Relaxed structures from a DFT study of these cases:
- a layer of atomic O on the Al/Co-terminated CoAl(110) surface; 10.3 O atoms/nm²
- subsurface interstitial O under the Al/Co-terminated CoAl(110) surface
- inward diffusion of O at the Al/Co-terminated CoAl(110) surface
- outward diffusion of O at the Al/Co-terminated CoAl(110) surface
- the transition state for diffusion of O into the Al/Co-terminated CoAl(110) surface

They can include metastable forms, forms that only their symmetry keeps from distorting, and reference structures, such as a clean host or a free molecule. Many lattices were held, and may come from another functional. Learned potentials proposed many of the starting structures, and made any amorphous part.

A slab (36 Al, 36 Co and 7 O atoms), relaxed in rev-vdW-DF2 with the first 24 atoms held:
79
Lattice="8.509 0 0 -2.8363 8.0223 0 0 0 23.5" pbc="T T F"
Al 0 0 5.5
Co 6.145 0.669 5.5
Al 3.782 1.337 5.5
Co 1.418 2.006 5.5
Al -0.945 2.674 5.5
Co 5.2 3.343 5.5
Al 2.836 4.011 5.5
Co 0.473 4.68 5.5
Al -1.891 5.348 5.5
Co 4.255 6.017 5.5
Al 1.891 6.685 5.5
Co -0.473 7.354 5.5
Co 4.255 0 7.506
Al 1.891 0.669 7.506
Co -0.473 1.337 7.506
Al 5.673 2.006 7.506
Co 3.309 2.674 7.506
Al 0.945 3.343 7.506
Co -1.418 4.011 7.506
Al 4.727 4.68 7.506
Co 2.364 5.348 7.506
Al 0 6.017 7.506
Co -2.364 6.685 7.506
Al 3.782 7.354 7.506
Al 0 0 9.5
Co 6.148 0.673 9.519
Al 3.781 1.339 9.506
Co 1.416 2.006 9.514
Al 7.562 2.676 9.498
Co 5.196 3.34 9.513
Al 2.837 4.008 9.504
Co 0.476 4.679 9.516
Al -1.891 5.347 9.5
Co 4.253 6.017 9.517
Al 1.894 6.687 9.5
Co -0.47 7.354 9.516
Co 4.268 0.002 11.5
Al 1.896 0.669 11.53
Co -0.474 1.347 11.499
Al 5.668 2.008 11.544
Co 3.298 2.673 11.517
Al 0.945 3.342 11.537
Co 7.087 4.004 11.493
Al 4.735 4.677 11.527
Co 2.374 5.351 11.5
Al 0.007 6.01 11.527
Co -2.365 6.686 11.491
Al 3.782 7.372 11.537
Al -0.008 0.024 13.472
Al 3.791 1.342 13.514
Co 1.345 1.984 13.525
Al 7.55 2.657 13.526
Co 5.187 3.356 13.514
Al 2.85 4.03 13.5
Co 0.463 4.664 13.526
Al -1.864 5.362 13.491
Co 4.304 6.051 13.519
Al 1.915 6.652 13.491
Co -0.438 7.348 13.471
Co 6.116 0.694 13.624
O 2.036 2.449 15.278
Co 7.033 3.953 15.35
Co -2.182 6.857 15.345
Co 2.562 5.381 15.417
Co 1.268 7.878 15.388
Co 8.019 1.261 15.467
Co 3.716 3.1 15.629
Al 4.924 5.082 15.72
Al 0.056 5.74 15.749
Al 3.767 7.349 15.65
Al 5.654 1.769 16.101
Al 0.647 3.274 16.254
O -0.546 7.306 16.413
Al 2.126 1.035 16.516
O 5.451 3.523 16.502
O 3.916 1.375 16.655
O 1.267 4.859 16.781
O 6.739 0.628 16.871
O 0.7 1.76 17.207

A slab (36 Al, 36 Co and 7 O atoms), relaxed in rev-vdW-DF2 with the first 24 atoms held:
79
Lattice="8.509 0 0 -2.8363 8.0223 0 0 0 23.5" pbc="T T F"
Al 0 0 5.5
Co 6.145 0.669 5.5
Al 3.782 1.337 5.5
Co 1.418 2.006 5.5
Al -0.945 2.674 5.5
Co 5.2 3.343 5.5
Al 2.836 4.011 5.5
Co 0.473 4.68 5.5
Al -1.891 5.348 5.5
Co 4.255 6.017 5.5
Al 1.891 6.685 5.5
Co -0.473 7.354 5.5
Co 4.255 0 7.506
Al 1.891 0.669 7.506
Co -0.473 1.337 7.506
Al 5.673 2.006 7.506
Co 3.309 2.674 7.506
Al 0.945 3.343 7.506
Co -1.418 4.011 7.506
Al 4.727 4.68 7.506
Co 2.364 5.348 7.506
Al 0 6.017 7.506
Co -2.364 6.685 7.506
Al 3.782 7.354 7.506
Al 0.005 0 9.494
Co 6.148 0.667 9.506
Al 3.777 1.337 9.497
Co 1.417 2.007 9.526
Al -0.94 2.676 9.499
Co 5.2 3.344 9.507
Al 2.83 4.012 9.497
Co 0.473 4.678 9.529
Al -1.887 5.351 9.503
Co 4.251 6.019 9.51
Al 1.887 6.679 9.499
Co -0.472 7.353 9.526
Co -0.459 1.329 11.485
Al 5.679 1.999 11.51
Co 3.303 2.687 11.482
Co -1.411 4.008 11.493
Al 4.725 4.687 11.512
Co 2.357 5.34 11.509
Co 6.138 6.699 11.492
Al 3.78 7.37 11.528
Co 1.419 8.013 11.478
Al 1.89 0.67 11.564
Al 0.951 3.333 11.583
Al -0.012 6.016 11.568
Al 3.778 1.346 13.421
Co 5.185 3.349 13.445
Al 0.007 0.022 13.535
Co 6.151 0.672 13.546
Al 7.558 2.608 13.46
Al 6.593 5.356 13.475
Co 4.272 6.052 13.49
Al 1.881 6.651 13.471
Co 1.444 1.991 13.635
Al 2.827 4.018 13.553
Co 0.429 4.652 13.623
Co -0.486 7.358 13.582
Co 4.332 0.048 15.26
Co 6.864 3.797 15.348
Co -0.412 1.406 15.442
Co 3.604 2.661 15.356
Co 2.605 5.525 15.425
Co -2.302 6.674 15.402
O -0.001 4.477 15.628
Al 4.747 4.843 15.58
Al 3.899 7.447 15.682
Al 2.043 0.708 16.189
Al 1.449 3.552 16.279
Al 0.413 6.129 16.301
O 5.33 3.332 16.43
Al 5.471 1.585 16.6
O 3.702 1.188 16.836
O 0.924 1.951 16.809
O -1.044 7.037 16.796
O 6.902 0.693 16.991
O 1.7 5.152 17.151

A slab (36 Al, 36 Co and 7 O atoms), relaxed in rev-vdW-DF2 with the first 24 atoms held:
79
Lattice="8.509 0 0 -2.8363 8.0223 0 0 0 23.5" pbc="T T F"
Al 0 0 5.5
Co 6.145 0.669 5.5
Al 3.782 1.337 5.5
Co 1.418 2.006 5.5
Al -0.945 2.674 5.5
Co 5.2 3.343 5.5
Al 2.836 4.011 5.5
Co 0.473 4.68 5.5
Al -1.891 5.348 5.5
Co 4.255 6.017 5.5
Al 1.891 6.685 5.5
Co -0.473 7.354 5.5
Co 4.255 0 7.506
Al 1.891 0.669 7.506
Co -0.473 1.337 7.506
Al 5.673 2.006 7.506
Co 3.309 2.674 7.506
Al 0.945 3.343 7.506
Co -1.418 4.011 7.506
Al 4.727 4.68 7.506
Co 2.364 5.348 7.506
Al 0 6.017 7.506
Co -2.364 6.685 7.506
Al 3.782 7.354 7.506
Al 0.005 0.002 9.499
Co 6.147 0.673 9.508
Al 3.775 1.338 9.496
Co 1.415 2.005 9.532
Al -0.941 2.675 9.499
Co 5.202 3.339 9.508
Al 2.834 4 9.49
Co 0.475 4.676 9.531
Al -1.887 5.35 9.502
Co 4.253 6.017 9.506
Al 1.885 6.688 9.494
Co -0.474 7.357 9.53
Co 4.247 0.012 11.484
Co -0.47 1.341 11.501
Al 5.664 1.998 11.528
Co 3.298 2.669 11.494
Co 7.093 3.999 11.493
Al 4.731 4.669 11.507
Co 2.368 5.334 11.458
Co -2.365 6.694 11.496
Al 3.783 7.377 11.511
Al 1.887 0.678 11.587
Al 0.941 3.338 11.593
Al -0.01 6.009 11.563
Al 1.921 6.638 13.362
Al 0.004 0.019 13.513
Al 3.77 1.348 13.527
Al 7.565 2.642 13.502
Co 5.188 3.332 13.482
Al 2.82 4.03 13.471
Al -1.89 5.347 13.471
Co 4.276 6.045 13.457
Co 6.122 0.686 13.583
Co -0.457 7.362 13.602
Co 1.431 2.015 13.702
Co 0.432 4.672 13.669
Co 6.918 3.918 15.3
Co 2.441 5.428 15.348
Co 1.374 7.647 15.307
Co 8.03 1.322 15.42
Co 3.361 2.869 15.425
Co -2.318 6.676 15.366
Al 4.726 4.859 15.551
Al 3.855 7.323 15.637
Al 1.988 0.681 16.027
Al 5.486 1.733 16.01
Al 0.884 3.374 16.325
O 3.729 1.142 16.383
O 5.015 3.379 16.499
Al 0.042 5.738 16.487
O 6.677 0.691 16.778
O -1.052 7.075 16.774
O 0.863 1.727 16.885
O -0.674 4.149 16.882
O 1.629 4.937 16.956

A slab (36 Al, 36 Co and 7 O atoms), relaxed in rev-vdW-DF2 with the first 24 atoms held:
79
Lattice="8.509 0 0 -2.8363 8.0223 0 0 0 23.5" pbc="T T F"
Al 0 0 5.5
Co 6.145 0.669 5.5
Al 3.782 1.337 5.5
Co 1.418 2.006 5.5
Al -0.945 2.674 5.5
Co 5.2 3.343 5.5
Al 2.836 4.011 5.5
Co 0.473 4.68 5.5
Al -1.891 5.348 5.5
Co 4.255 6.017 5.5
Al 1.891 6.685 5.5
Co -0.473 7.354 5.5
Co 4.255 0 7.506
Al 1.891 0.669 7.506
Co -0.473 1.337 7.506
Al 5.673 2.006 7.506
Co 3.309 2.674 7.506
Al 0.945 3.343 7.506
Co -1.418 4.011 7.506
Al 4.727 4.68 7.506
Co 2.364 5.348 7.506
Al 0 6.017 7.506
Co -2.364 6.685 7.506
Al 3.782 7.354 7.506
Co 6.142 0.664 9.5
Al 3.783 1.34 9.501
Co 1.413 2.017 9.529
Al 7.56 2.673 9.498
Co 5.204 3.347 9.5
Al 2.838 4.017 9.495
Co 0.474 4.673 9.521
Al -1.892 5.35 9.505
Co 4.255 6.02 9.512
Al 1.895 6.681 9.496
Co -0.47 7.345 9.52
Al 5.669 8.021 9.514
Al 1.872 0.665 11.479
Co 8.003 1.364 11.499
Al 5.656 2 11.518
Co 3.311 2.714 11.478
Co 7.078 3.998 11.491
Al 4.737 4.686 11.542
Co 2.388 5.355 11.502
Al 0.016 5.977 11.535
Co 6.151 6.663 11.524
Co 1.432 7.996 11.485
Al 0.944 3.353 11.584
Al 3.809 7.37 11.554
O 1.809 0.679 13.363
Al 3.702 1.312 13.397
Al 7.487 2.686 13.52
Co 5.168 3.312 13.542
Al 2.881 4.1 13.537
Al 6.592 5.294 13.527
Al 1.98 6.671 13.523
Al 0.017 0.056 13.597
Co 6.146 0.706 13.564
Co 0.464 4.673 13.64
Co 4.309 6.048 13.582
Co -0.32 7.014 13.645
Co 1.276 2.381 13.902
Co 4.227 0.155 15.306
Co 3.377 2.539 15.317
Co 7.089 4.001 15.427
Co -0.483 1.454 15.518
Co 2.486 5.431 15.485
Co 6.132 6.642 15.452
Al 4.704 4.667 15.716
Al 3.788 7.396 15.697
Al 0.047 6.073 15.883
Al 1.055 3.401 16.066
Al 5.499 1.939 16.479
Al 2.066 0.811 16.678
O 5.784 3.655 16.799
O 1.116 5.003 16.841
O -1.094 7.116 16.831
O 6.726 0.744 16.866
O 3.788 1.333 16.913
O 0.804 1.946 17.071

A slab (36 Al, 36 Co and 7 O atoms), relaxed in rev-vdW-DF2 with the first 24 atoms held:
79
Lattice="8.509 0 0 -2.8363 8.0223 0 0 0 23.5" pbc="T T F"
Al 0 0 5.5
Co 6.145 0.669 5.5
Al 3.782 1.337 5.5
Co 1.418 2.006 5.5
Al -0.945 2.674 5.5
Co 5.2 3.343 5.5
Al 2.836 4.011 5.5
Co 0.473 4.68 5.5
Al -1.891 5.348 5.5
Co 4.255 6.017 5.5
Al 1.891 6.685 5.5
Co -0.473 7.354 5.5
Co 4.255 0 7.506
Al 1.891 0.669 7.506
Co -0.473 1.337 7.506
Al 5.673 2.006 7.506
Co 3.309 2.674 7.506
Al 0.945 3.343 7.506
Co -1.418 4.011 7.506
Al 4.727 4.68 7.506
Co 2.364 5.348 7.506
Al 0 6.017 7.506
Co -2.364 6.685 7.506
Al 3.782 7.354 7.506
Al 0.002 0.001 9.504
Co 6.146 0.667 9.514
Al 3.78 1.338 9.496
Co 1.417 2.009 9.522
Al -0.943 2.674 9.5
Co 5.198 3.344 9.512
Al 2.833 4.015 9.495
Co 0.472 4.678 9.522
Al -1.889 5.349 9.502
Co 4.257 6.017 9.517
Al 1.891 6.679 9.495
Co -0.471 7.351 9.519
Al 1.883 0.67 11.53
Co -0.465 1.34 11.51
Al 5.688 2.013 11.517
Co 3.298 2.69 11.481
Co -1.414 4.01 11.494
Al 4.735 4.682 11.537
Co 2.368 5.345 11.507
Al 0.005 6.008 11.547
Co -2.358 6.687 11.509
Al 3.778 7.353 11.531
Co 1.422 8.009 11.48
Al 0.941 3.347 11.558
Al 3.837 1.358 13.379
Co 6.17 0.69 13.536
Al 7.551 2.686 13.523
Co 5.204 3.35 13.52
Al 2.84 4.036 13.515
Al -1.87 5.329 13.501
Al 1.922 6.671 13.5
Al 5.608 7.997 13.469
Co 1.411 2.045 13.621
Co 0.469 4.676 13.598
Co 4.282 6.015 13.553
Co -0.421 7.343 13.56
O 1.217 0.443 14.843
Co 4.233 0.116 15.27
Co 3.401 2.575 15.275
Co 7.034 3.982 15.421
Co 2.455 5.393 15.426
Co 6.13 6.593 15.404
Co -0.487 1.396 15.474
Al 4.688 4.693 15.736
Al 3.746 7.356 15.674
Al 1.033 3.384 15.895
Al 0.048 6.02 15.872
Al 5.444 1.885 16.457
Al 1.994 0.686 16.603
O 6.707 0.734 16.827
O 3.696 1.282 16.826
O 5.72 3.595 16.777
O 1.122 4.928 16.792
O 0.829 1.952 16.936
O -1.078 6.984 16.888
